Relaxed crystal structures

Sc2Pt2SnTe (I-42d), relaxed in r2SCAN:
{"group": "I-42d", "cell": {"a": 6.369, "c": 12.807}, "sites": [["Sn", "4a", 0, 0, 0], ["Te", "4b", 0, 0, 0.5], ["Sc", "8c", 0, 0, 0.245], ["Pt", "8d", 0.2448, 0.25, 0.125]]}

Sc4SnSb3 (Pm-3m), relaxed in r2SCAN:
{"group": "Pm-3m", "cell": {"a": 5.89}, "sites": [["Sn", "1a", 0, 0, 0], ["Sb", "3c", 0, 0.5, 0.5], ["Sc", "1b", 0.5, 0.5, 0.5], ["Sc", "3d", 0.5, 0, 0]]}

Sc3Pt2AuSnSb2 (P3m1), relaxed in r2SCAN:
{"group": "P3m1", "cell": {"a": 4.517, "c": 11.072}, "sites": [["Sn", "1a", 0, 0, 0.002], ["Sb", "1c", "2/3", "1/3", 0.3318], ["Sb", "1b", "1/3", "2/3", 0.6609], ["Pt", "1a", 0, 0, 0.25], ["Pt", "1c", "2/3", "1/3", 0.5811], ["Au", "1b", "1/3", "2/3", 0.9152], ["Sc", "1a", 0, 0, 0.4972], ["Sc", "1c", "2/3", "1/3", 0.8295], ["Sc", "1b", "1/3", "2/3", 0.1677]]}

Sc3Ni2AuSnSb2 (P3m1), relaxed in r2SCAN:
{"group": "P3m1", "cell": {"a": 4.392, "c": 10.784}, "sites": [["Sn", "1a", 0, 0, 0], ["Sb", "1c", "2/3", "1/3", 0.3216], ["Sb", "1b", "1/3", "2/3", 0.6402], ["Ni", "1a", 0, 0, 0.2434], ["Ni", "1c", "2/3", "1/3", 0.5659], ["Au", "1b", "1/3", "2/3", 0.9033], ["Sc", "1a", 0, 0, 0.4834], ["Sc", "1c", "2/3", "1/3", 0.8099], ["Sc", "1b", "1/3", "2/3", 0.163]]}

ScAgSn (F-43m), relaxed in SCAN:
{"group": "F-43m", "cell": {"a": 6.437}, "sites": [["Sc", "4b", 0.5, 0.5, 0.5], ["Sn", "4a", 0, 0, 0], ["Ag", "4c", 0.25, 0.25, 0.25]]}

Sc3Au3SnGe2 (P3m1), relaxed in SCAN:
{"group": "P3m1", "cell": {"a": 4.431, "c": 10.855}, "sites": [["Sn", "1a", 0, 0, 0], ["Ge", "1c", "2/3", "1/3", 0.3356], ["Ge", "1b", "1/3", "2/3", 0.6647], ["Au", "1a", 0, 0, 0.2564], ["Au", "1c", "2/3", "1/3", 0.5805], ["Au", "1b", "1/3", "2/3", 0.9104], ["Sc", "1a", 0, 0, 0.5025], ["Sc", "1c", "2/3", "1/3", 0.8262], ["Sc", "1b", "1/3", "2/3", 0.1711]]}

Sc3Ru4Sn (Im-3m), relaxed in SCAN:
{"group": "Im-3m", "cell": {"a": 6.359}, "sites": [["Sn", "2a", 0, 0, 0], ["Sc", "6b", 0, 0.5, 0.5], ["Ru", "8c", 0.25, 0.25, 0.25]]}

Sc3Ru4Sn (Im-3m), relaxed in r2SCAN:
{"group": "Im-3m", "cell": {"a": 6.375}, "sites": [["Sn", "2a", 0, 0, 0], ["Sc", "6b", 0, 0.5, 0.5], ["Ru", "8c", 0.25, 0.25, 0.25]]}

Sc3Os4Sn (Im-3m), relaxed in SCAN:
{"group": "Im-3m", "cell": {"a": 6.374}, "sites": [["Sn", "2a", 0, 0, 0], ["Sc", "6b", 0, 0.5, 0.5], ["Os", "8c", 0.25, 0.25, 0.25]]}

Sc3Ru3RhSn (R-3m), relaxed in r2SCAN:
{"group": "R-3m", "cell": {"a": 9.023, "c": 5.518}, "sites": [["Sn", "3a", 0, 0, 0], ["Rh", "3b", 0, 0, 0.5], ["Sc", "9e", 0.5, 0, 0], ["Ru", "9d", 0.5, 0, 0.5]]}

Sc6ReRu7Sn2 (R-3m), relaxed in r2SCAN:
{"group": "R-3m", "cell": {"a": 9.033, "c": 11.082}, "sites": [["Re", "3a", 0, 0, 0], ["Ru", "3b", 0, 0, 0.5], ["Ru", "9d", 0.5, 0, 0.5], ["Ru", "9e", 0.5, 0, 0], ["Sn", "6c", 0, 0, 0.2518], ["Sc", "18h", 0.1675, 0.8325, 0.0837]]}

Sc8MgRu12Sn3 (I4/mmm), relaxed in r2SCAN:
{"group": "I4/mmm", "cell": {"a": 6.347, "c": 19.181}, "sites": [["Sn", "2a", 0, 0, 0], ["Sn", "4e", 0, 0, 0.333], ["Mg", "2b", 0, 0, 0.5], ["Sc", "4e", 0, 0, 0.1664], ["Sc", "4c", 0, 0.5, 0], ["Sc", "8g", 0, 0.5, 0.1665], ["Ru", "16m", 0.2509, 0.2509, 0.0835], ["Ru", "8f", 0.25, 0.25, 0.25]]}

Sc3Ru4Sn (P4/mmm), relaxed in r2SCAN:
{"group": "P4/mmm", "cell": {"a": 4.515, "c": 6.387}, "sites": [["Sn", "1a", 0, 0, 0], ["Sc", "1b", 0, 0, 0.5], ["Sc", "1c", 0.5, 0.5, 0], ["Sc", "1d", 0.5, 0.5, 0.5], ["Ru", "4i", 0, 0.5, 0.2491]]}

Sc3Ru4Sn (R3), relaxed in r2SCAN:
{"group": "R3", "cell": {"a": 7.234, "c": 8.891}, "sites": [["Sn", "3a", 0, 0, 0.8455], ["Ru", "3a", 0, 0, 0.1567], ["Ru", "9b", 0.3574, 0.4353, 0.2805], ["Sc", "9b", 0.9526, 0.2299, 0.3843]]}
